Relaxed structures: amorphous Hf54La24Al11Ti11 oxide

A learned potential made each cell by melting and quenching, and DFT then relaxed it at 0 K.

A cell of the glass, with its volume free (Al4Hf19La8O64Ti4), relaxed in r2SCAN+rVV10:
99
Lattice="10.6703 0 0 0 10.6703 0 0 0 10.6703" pbc="T T T"
O 4.639 4.281 0.455
Ti 0.073 5.455 0.518
O 9.687 9.652 0.475
Hf 6.108 5.722 0.693
Hf 7.462 9.792 0.913
O 9.614 6.991 0.969
O 6.863 7.645 1.246
O 1.422 9.056 1.302
Hf 4.233 10.336 1.347
O 1.682 6.262 1.445
O 3.965 8.248 1.384
O 5.009 1.581 1.57
La 9.489 2.37 1.644
O 2.023 3.069 1.994
O 0.533 0.821 2.073
O 10.259 4.601 2.122
O 7.537 5.399 2.348
O 5.057 6.156 2.427
O 5.911 9.667 2.429
O 7.616 1.013 2.501
Ti 8.474 6.931 2.455
Hf 10.509 9.66 2.517
Hf 2.313 7.771 2.628
Al 5.464 7.899 2.64
O 8.607 8.924 2.605
La 3.75 4.322 2.849
O 3.021 10.406 3.034
O 6.094 3.694 3.287
Hf 2.002 1.573 3.356
Hf 5.882 1.762 3.369
O 3.873 2.124 3.815
O 0.884 8.538 3.805
O 6.807 7.348 3.892
Hf 0.403 4.937 3.964
O 9.522 6.341 3.983
O 4.054 8.127 4.007
Ti 6.427 5.434 4.081
O 2.161 5.998 4.057
O 0.535 2.809 4.157
O 9.889 0.081 4.308
La 7.653 9.651 4.614
O 5.532 0.125 4.762
O 8.748 2.816 4.849
O 4.719 5.327 4.9
Al 10.066 1.696 5.048
Hf 3.575 10.028 4.978
O 1.942 0.554 5.228
O 7.459 5.104 5.563
Hf 3.419 6.842 5.698
O 8.968 8.332 5.801
O 5.96 2.564 5.907
O 0.119 5.235 5.873
O 2.823 3.229 6.085
Hf 9.036 6.394 6.11
O 2.631 8.64 6.085
La 0.362 9.444 6.382
Ti 5.864 0.842 6.54
O 7.797 0.888 6.46
Hf 7.901 3.084 6.623
O 0.01 1.378 6.651
O 3.996 0.383 6.775
O 5.071 6.941 6.829
Hf 2.01 1.762 7.03
La 4.546 4.216 7.139
O 6.558 9.6 7.224
O 2.513 5.917 7.297
O 10.419 7.155 7.513
O 9.204 4.5 7.566
Hf 0.622 5.308 7.926
O 6.688 4.063 8.099
O 7.83 6.768 8.095
O 0.942 3.222 8.195
Hf 6.023 7.907 8.261
O 1.908 10.657 8.319
O 5.919 1.102 8.392
O 8.588 2.134 8.432
O 9.735 9.807 8.407
Hf 7.954 0.092 8.5
O 3.582 2.26 8.66
O 4.154 8.771 8.697
Al 8.053 5.104 8.836
Hf 3.997 0.065 8.869
Al 10.161 2.581 9.015
Hf 9.519 7.924 9.41
O 9.774 5.858 9.522
O 0.868 8.224 9.556
O 7.607 8.92 9.631
O 5.381 6.618 9.726
O 1.585 5.254 9.805
La 2.987 7.141 9.971
O 0.188 1.361 10.058
La 6.159 2.524 10.236
Hf 0.885 10.177 10.188
La 2.226 2.951 10.392
O 5.455 10.312 10.446
O 7.836 0.825 10.477
O 10.277 3.664 10.488
O 7.494 4.563 10.464
O 2.837 0.3 10.642

A cell of the glass, with its volume free (Al4Hf19La8O64Ti4), relaxed in r2SCAN+rVV10:
99
Lattice="10.9572 0 0 0 10.9572 0 0 0 10.9572" pbc="T T T"
O 8.183 2.539 0.152
Hf 1.585 4.1 0.205
O 2.833 2.533 0.432
O 0.297 5.694 0.374
O 2.04 9.752 0.421
O 10.648 8.341 0.606
Ti 3.99 9.758 0.557
O 5.574 2.452 0.842
O 7.839 7.946 0.751
O 5.923 9.714 0.799
Hf 9.42 1.173 0.932
O 0.189 2.515 0.929
O 7.029 4.702 1.084
Hf 1.788 0.921 1.191
O 5.553 6.863 1.164
O 3.855 0.462 1.293
Al 7.086 3.013 1.591
La 1.582 7.465 1.582
O 0.016 10.903 1.601
Ti 7.237 6.304 1.829
O 9.129 6.108 2.032
O 8.424 10.816 2.026
O 3.61 8.633 2.134
Al 7.447 9.37 2.062
O 1.839 4.679 2.222
O 8.638 2.423 2.492
La 10.339 4.116 2.658
O 2.039 1.249 3.075
La 4.609 1.572 3.231
Hf 4.965 7.621 3.234
O 8.803 8.693 3.235
O 6.444 3.229 3.34
O 0.693 8.581 3.34
O 6.261 9.103 3.333
Hf 10.219 10.057 3.276
O 6.733 6.394 3.557
O 3.779 5.964 3.921
Hf 2.238 4.696 4.244
O 6.46 0.728 4.339
Hf 7.877 2.113 4.442
O 0.742 3.117 4.447
O 9.367 0.606 4.466
O 0.321 5.609 4.456
O 3.37 3.066 4.578
La 9.164 6.92 4.646
O 9.113 3.956 4.741
O 3.525 0.186 4.991
O 0.749 10.79 4.961
O 4.528 8.247 5.073
La 2.358 9.047 5.054
Hf 1.936 1.551 5.153
La 5.816 4.868 5.219
La 5.895 10.028 5.762
O 10.082 8.856 5.945
O 6.902 2.914 6.04
Hf 10.674 4.17 6.046
Hf 10.141 0.013 6.282
O 7.426 6.299 6.306
O 1.752 4.489 6.496
O 0.096 1.909 6.604
O 8.201 0.034 6.743
O 4.495 3.881 6.882
O 10.131 6.326 6.85
O 1.523 7.765 6.865
O 5.124 0.763 7.246
O 2.327 1.232 7.477
Ti 10.765 7.979 7.5
O 3.511 9.533 7.487
O 9.341 4.094 7.57
Hf 5.821 2.559 7.689
O 3.724 6.204 7.972
Al 3.691 0.224 8.086
Hf 2.996 4.362 8.085
Hf 8.307 5.927 8.055
O 10.459 10.056 8.184
Ti 0.767 1.767 8.529
Hf 2.929 7.926 8.454
O 6.897 4.197 8.568
Hf 8.274 10.91 8.743
O 6.892 9.521 8.827
O 7.21 1.611 8.892
O 9.847 1.67 8.872
O 9.427 7.522 8.991
O 1.267 3.42 9.101
Hf 8.567 3.198 9.241
O 4.414 2.956 9.262
O 1.11 8.192 9.266
O 6.755 6.645 9.354
O 4.049 0.259 9.823
O 1.07 0.674 9.981
O 8.974 5.067 9.978
O 4.222 8.369 10.076
O 2.961 5.148 10.2
Hf 0.218 9.762 10.227
Hf 6.295 8.339 10.263
La 5.364 4.998 10.369
O 9.279 10.614 10.484
Al 4.334 1.793 10.724
Hf 9.582 6.743 10.954

A cell of the glass, with its volume free (Al3Hf19La9O64Ti4), relaxed in r2SCAN+rVV10:
99
Lattice="11.0758 0 0 0 11.0758 0 0 0 11.0758" pbc="T T T"
La 10.381 1.378 0.242
La 3.546 6.377 0.187
O 8.776 5.293 0.292
Hf 0.612 8.96 0.441
Hf 5.503 9.508 0.371
Hf 7.094 4.294 0.5
O 5.446 2.652 0.619
O 3.826 10.558 0.738
O 8.333 2.566 0.828
O 0.23 3.482 0.9
O 10.753 6.82 0.924
O 0.922 10.83 1.206
O 6.549 0.203 1.38
O 1.969 7.766 1.445
O 4.73 8.003 1.513
O 9.316 10.879 1.541
O 7.121 8.803 1.614
O 2.852 1.782 1.934
O 2.639 4.666 2.143
Al 7.818 10.304 2.222
Ti 2.874 11.026 2.175
Hf 1.426 3.052 2.399
Al 0.59 7.19 2.412
O 6.74 4.224 2.533
O 10.851 8.738 2.596
La 5.281 2.189 2.822
Ti 5.465 7.665 3.112
Hf 10.675 10.64 3.089
O 10.96 1.75 3.202
O 4.3 0.03 3.37
O 6.96 6.755 3.485
O 9.454 4.251 3.626
O 1.662 10.494 3.582
Ti 7.834 5.092 3.728
O 0.99 6.297 3.851
O 8.497 10.308 3.876
O 4.109 6.703 4.019
Hf 2.744 5.186 4.09
O 3.869 3.471 4.333
O 1.243 3.631 4.349
O 9.317 6.777 4.263
O 5.712 8.978 4.279
O 8.306 2.012 4.829
Hf 10.38 3.004 4.785
O 10.667 10.605 5.167
O 5.477 1.557 5.306
O 7.053 4.613 5.258
Ti 10.732 6.625 5.31
O 3.39 9.095 5.416
Hf 4.876 10.577 5.353
La 7.664 8.059 5.531
Hf 1.572 9.976 5.525
Hf 8.783 0.189 5.73
O 3.067 0.606 5.816
O 0.74 8.129 5.852
O 6.851 10.391 5.995
Hf 3.692 2.488 6.052
O 3.034 5.468 6.121
Hf 3.947 7.31 6.145
Hf 6.953 2.807 6.181
O 10.742 4.919 6.216
O 10.239 1.81 6.485
O 5.798 7.07 6.679
O 9.562 7.181 6.757
O 7.719 1.28 7.34
O 5.181 3.158 7.277
O 8.279 3.821 7.428
O 8.788 9.931 7.388
O 4.902 10.038 7.508
O 1.382 10.459 7.482
O 2.308 2.626 7.609
O 2.949 7.665 7.827
Hf 9.444 5.473 7.903
Al 1.598 1.033 8.197
La 1.859 5.162 8.17
La 10.733 8.813 8.194
Hf 6.822 10.55 8.194
Hf 9.426 2.209 8.295
La 6.01 5.343 8.473
O 7.991 6.464 8.792
Hf 3.256 9.514 8.792
O 0.105 1.368 9.038
O 10.827 6.386 9.067
O 2.95 0.491 9.194
O 10.195 3.909 9.203
O 3.902 4.836 9.233
O 5.791 0.713 9.444
La 4.206 2.452 9.635
O 8.631 0.953 9.703
O 6.806 3.339 9.768
O 1.58 8.978 9.819
O 6.923 9.406 9.888
O 4.378 8.533 10.061
O 10.027 9.037 10.41
O 1.672 5.268 10.467
Hf 7.064 1.462 10.872
Hf 10.805 5.131 10.863
O 6.031 5.88 10.937
La 8.3 7.575 10.942

A cell of the glass, with its volume free (Al4Hf19La8O64Ti4), relaxed in r2SCAN+rVV10:
99
Lattice="10.8884 0 0 0 10.8884 0 0 0 10.8884" pbc="T T T"
Ti 1.962 3.872 0.067
O 8.338 9.497 0.11
Hf 4.816 6.111 0.219
La 1.064 7.075 0.184
Hf 2.927 0.895 0.367
O 6.879 6.041 0.519
La 9.197 2.569 0.572
O 9.22 7.077 0.8
O 5.407 8.259 0.793
O 6.815 2.739 1.204
Hf 7.486 8.026 1.304
O 4.902 4.361 1.392
O 2.577 2.853 1.629
O 1.253 4.947 1.597
La 10.326 9.985 1.694
O 3.574 6.529 1.827
O 1.56 0.306 1.863
O 4.048 0.591 2.082
O 1.302 8.327 2.12
Hf 6.97 4.672 2.247
O 9.162 1.017 2.327
O 8.976 4.318 2.329
La 3.544 9.09 2.395
Hf 3.233 4.69 2.79
O 8.28 9.013 2.764
O 0.325 2.537 2.96
O 6.836 6.633 3.031
Hf 10.866 4.619 3.204
La 5.861 1.451 3.324
Hf 2.248 1.639 3.279
O 10.859 6.55 3.737
O 3.899 2.883 3.775
Al 1.025 7.963 3.817
O 6.406 3.838 3.902
Hf 9.599 1.855 4.088
O 10.877 9.391 4.119
O 1.742 4.489 4.227
O 5.093 8.876 4.204
O 4.347 5.38 4.364
La 8.853 7.622 4.47
O 2.589 8.233 4.533
O 7.739 1.321 4.596
O 3.488 0.219 4.704
Hf 5.498 7.001 4.692
O 9.92 3.748 4.93
O 1.747 2.04 5.236
Al 5.076 3.877 5.213
O 10.013 0.832 5.723
O 5.387 2.126 5.679
O 7.127 7.009 5.73
Ti 3.601 1.749 5.924
Al 1.616 3.751 5.943
Hf 3.674 9.338 5.882
O 8.612 9.566 5.98
Hf 10.722 9.814 6.089
O 3.378 3.654 6.347
O 10.579 7.805 6.292
Hf 7.91 0.576 6.47
O 4.555 7.58 6.477
Al 9.675 3.645 6.693
O 5.75 4.713 6.663
O 1.834 9.663 6.668
O 6.057 10.565 6.701
O 1.403 5.31 6.871
O 8.284 2.654 7.136
O 0.326 2.947 7.272
O 9.294 5.208 7.349
O 3.602 1.092 7.546
La 7.078 8.303 7.617
Hf 0.039 6.462 7.727
La 3.689 5.664 7.777
Hf 7.032 4.18 8.124
O 10.862 10.492 8.073
O 3.823 9.623 8.307
O 8.238 10.659 8.323
Hf 5.292 0.469 8.42
O 7.161 6.189 8.633
O 1.583 7.557 8.653
Hf 0.265 1.565 8.804
O 6.193 2.289 8.798
O 9.197 7.948 8.83
Hf 1.766 9.577 8.787
O 4.507 7.25 9.441
O 6.104 9.677 9.358
O 1.847 0.669 9.512
Ti 9.366 9.773 9.508
O 5.319 4.592 9.561
O 10.645 5.762 9.668
O 8.259 4.086 9.867
Hf 8.673 6.08 9.964
Ti 4.621 8.957 10.011
O 9.849 0.833 10.132
O 3.323 2.771 10.283
O 0.524 3.012 10.254
O 2.803 5.368 10.289
O 0.234 9.28 10.331
O 4.823 0.809 10.44
Hf 5.369 2.863 10.6
O 3.002 9.581 10.805

A cell of the glass, with its volume free (Al5Hf19La9O65Ti3), relaxed in r2SCAN+rVV10:
101
Lattice="10.9814 0 0 0 10.9814 0 0 0 10.9814" pbc="T T T"
O 4.403 0.805 0.047
Hf 3.996 9.762 0.021
Al 1.091 9.137 0.144
O 2.728 8.13 0.219
O 2.333 2.695 0.291
O 6.399 3.129 0.562
O 4.016 4.701 0.746
O 6.044 6.596 0.719
O 2.052 10.614 0.749
O 7.784 10.163 1.024
O 8.957 2.029 1.063
O 8.514 5.009 1.199
Hf 6.578 8.477 1.171
Hf 10.926 1.866 1.395
O 0 3.897 1.595
O 8.498 7.746 1.587
O 0.453 8.355 1.599
Hf 9.625 9.434 1.673
La 4.423 2.489 1.84
O 4.817 9.353 1.78
Hf 7.772 3.277 2.02
La 4.212 6.306 2.387
Al 2.2 0.132 2.518
O 10.4 0.141 2.564
O 1.537 1.734 2.67
O 6.632 1.659 2.7
O 1.729 6.051 2.65
Hf 7.873 6.337 2.907
Al 0.426 4.944 2.955
O 3.766 0.598 3.15
O 6.304 7.699 3.065
O 6.64 4.699 3.263
O 9.979 5.953 3.321
Hf 1.228 7.877 3.419
O 3.917 4.242 3.656
O 1.638 9.947 3.694
O 10.221 8.65 3.928
O 8.776 2.776 4.057
O 3.202 7.752 4.059
O 0.626 3.819 4.266
La 4.571 9.658 4.261
Hf 7.195 1.407 4.589
Hf 10.727 10.538 4.685
La 2.448 2.463 4.823
O 8.085 6.772 4.861
O 5.434 2.361 5.076
Hf 5.414 4.4 5.075
Ti 9.979 6.728 5.148
O 8.774 10.935 5.069
Ti 10.188 3.086 5.242
O 0.846 6.934 5.172
O 0.192 1.482 5.273
O 6.224 10.771 5.38
O 9.985 4.952 5.812
O 5.414 6.31 5.797
O 3.049 0.546 6.122
O 7.095 4.312 6.229
La 3.05 6.699 6.242
O 0.548 9.637 6.378
O 3.782 4.107 6.471
O 7.411 1.647 6.689
O 3.951 9.013 6.688
Hf 7.395 6.316 6.819
Hf 7.742 10.515 6.856
O 9.475 7.004 6.981
O 7.212 8.572 7.006
O 9.709 2.894 7.116
La 4.992 1.411 7.286
O 1.143 3.838 7.273
Hf 2.236 10.213 7.325
Ti 7.735 3.22 7.798
Hf 10.517 5.091 7.823
Al 2.755 3.833 7.895
O 1.14 6.476 7.879
O 9.347 10.875 8.048
Hf 5.449 8.607 8.203
O 1.156 0.674 8.296
O 8.338 4.956 8.254
O 6.256 10.652 8.28
O 6.335 6.778 8.481
La 10.152 8.641 8.53
Hf 10.329 1.666 8.64
O 3.247 2.33 8.627
O 6.113 3.089 8.625
O 3.813 7.376 8.609
O 3.401 10.455 9.058
O 8.446 2.092 9.241
O 3.098 4.9 9.264
O 1.296 8.811 9.304
O 10.519 3.801 9.518
Hf 2.161 6.908 9.548
O 10.111 6.509 9.625
Hf 2.367 1.161 9.959
La 5.771 5.055 10.046
O 5.697 9 10.251
O 0.277 1.374 10.489
La 7.032 0.957 10.613
O 10.344 9.661 10.815
Al 2.534 4.357 10.889
O 1.28 5.581 10.937
Hf 10.22 5.088 10.96

A cell of the glass, with its volume free (Al3Hf19La9O64Ti4), relaxed in r2SCAN+rVV10:
99
Lattice="11.0347 0 0 0 11.0347 0 0 0 11.0347" pbc="T T T"
O 9.863 2.096 0.137
O 9.478 8.022 0.246
O 6.474 7.815 0.282
O 1.687 5.018 0.524
O 9.284 5.097 0.469
La 3.34 9.589 0.483
Hf 3.073 1.788 0.602
O 4.67 0.562 0.669
O 5.761 5.073 0.69
O 10.915 10.87 1.08
O 3.808 7.109 1.172
O 7.024 1.623 1.324
Al 9.389 6.596 1.324
Hf 1.77 6.778 1.378
Hf 8.876 0.955 1.468
La 10.944 3.771 1.545
O 7.479 9.989 1.534
O 2.466 0.396 2.114
O 10.944 6.525 2.144
O 2.968 3.066 2.189
Hf 5.883 0.373 2.289
O 4.985 9.434 2.424
O 8.12 6.715 2.514
Hf 6.688 8.17 2.456
O 1.995 8.841 2.491
O 9.067 2.632 2.634
La 4.508 4.828 2.649
Hf 0.727 10.619 2.877
O 9.716 0.263 3.285
O 0.689 1.881 3.253
O 2.5 6.283 3.299
O 5.36 7.057 3.546
O 4.773 1.538 3.625
Hf 3.597 8.102 3.635
Hf 2.739 1.789 3.773
O 6.139 3.986 4.046
O 10.304 4.378 4.024
O 7.696 9.009 3.997
O 7.07 0.59 4.126
O 10.715 9.129 4.07
Hf 10.061 2.283 4.324
La 8.066 5.173 4.446
La 0.346 6.793 4.56
Ti 9.222 10.005 4.595
O 1.853 0.127 4.723
O 4.125 9.589 4.888
Hf 6.27 2.244 5.076
O 2.812 3.219 5.12
O 2.344 7.966 5.387
O 8.285 2.771 5.548
La 6.182 9.967 5.679
O 9.879 0.443 5.788
Hf 2.443 9.852 6.084
O 0.019 2.958 6.222
O 9.339 6.372 6.248
O 6.658 6.117 6.262
O 8.802 9.128 6.299
O 5.494 0.951 6.409
O 0.828 5.754 6.535
Hf 1.833 3.969 6.66
O 5.614 3.457 6.829
O 3.515 5.418 6.928
O 0.739 9.426 7.047
Hf 9.479 2.187 7.238
Ti 5.342 5.182 7.169
Hf 7.901 7.451 7.353
O 6.084 8.413 7.484
O 3.759 10.131 7.633
O 8.203 0.567 7.737
Hf 10.026 10.166 7.692
Hf 10.211 5.517 7.948
O 2.543 2.894 8.142
La 2.198 7.078 8.174
La 4.415 1.724 8.325
O 10.7 1.048 8.376
O 9.232 3.742 8.393
Al 4.993 9.246 8.535
O 0.941 4.692 8.714
O 8.45 6.206 8.776
O 10.947 7.196 8.8
O 8.561 8.937 8.781
O 5.81 5.544 8.925
Ti 7.317 0.629 9.301
O 6.587 2.221 9.377
O 6.073 10.289 9.494
O 4.133 8.192 9.59
O 10.857 9.916 9.577
O 3.244 5.673 9.72
Ti 2.251 4.088 9.91
La 7.57 4.267 10.222
Al 10.864 8.292 10.164
O 2.281 0.329 10.34
Hf 0.261 0.798 10.313
O 3.849 3.092 10.336
O 8.519 0.046 10.52
Hf 4.92 6.459 10.57
Hf 7.853 9.11 10.661
O 1.303 2.602 10.847
O 1.412 8.028 10.868
